Computed properties of Sc2MoC2 (C2/c)

Sc2MoC2 was derived from Sc2VC2 (C2/c; itself a constructed crystal) by replacing V by Mo.

We optimised the atoms and lattice with plane-wave r2SCAN, keeping the symmetry. For comparison we relaxed it with the hybrid HSE06 and PBEsol.

Computing times, on virtual CPUs of a shared AMD EPYC server
Method | k-points | One run
r2SCAN | 8×8×7 | 2.3 min on 1 CPU
PBEsol | 8×8×7 | 81 s on 1 CPU
r2SCAN+SOC | 8×8×7 | 2.1 min on 2 CPUs
HSE06 | 8×8×7 | 74 s on 8 CPUs
One run is the wall time to compute the 10-atom cell from scratch, at fixed geometry with those k-points, plus any analysis of its bands, orbitals and charges, which differs between methods.

The formation energy's elemental references include diamond-cubic C. The resistivity is only the part that phonons cause in a perfect, ordered crystal, by the Boltzmann equation with harmonic phonons and no thermal expansion. In tests, half of 74 compounds measured 1.1 to 2 times r2SCAN's value, or 1.2 to 2.1 times PBEsol's, in part from their defects. A quarter measured more, carbides often several times as much, and a few about a third less than was computed. The mean over directions is the inverse of the mean conductivity, and is near a polycrystal's value. HSE06 tends to make a metal's bands too wide and its moments too large, so a GGA is often nearer to measurement.

Monoclinic, C2/c (No. 15), with a = 5.475 Å, b = 9.780 Å, c = 5.489 Å, β = 107.1°
C 8f (0.270, 0.083, 0.001)
Sc 4e (0, 0.083, 1/4), 4e (0, 0.240, 3/4)
Mo 4e (0, 0.452, 1/4)

Formation energy (eV/atom): r2SCAN gives −0.633, HSE06 gives −0.578, PBEsol gives −0.544
Volume per atom (Å³): r2SCAN gives 14.05, HSE06 gives 13.90, PBEsol gives 13.69
Resistivity from phonons at 300 K (mean over directions), in μΩ cm: r2SCAN gives 41.0, PBEsol gives 36.6
Bulk modulus (GPa): PBEsol gives 153

It has no band gap in r2SCAN, and the states at the Fermi level are mainly Sc d and Mo d. It has none in HSE06 either.

At 0 K, r2SCAN finds no imaginary vibration in a supercell of 80 atoms.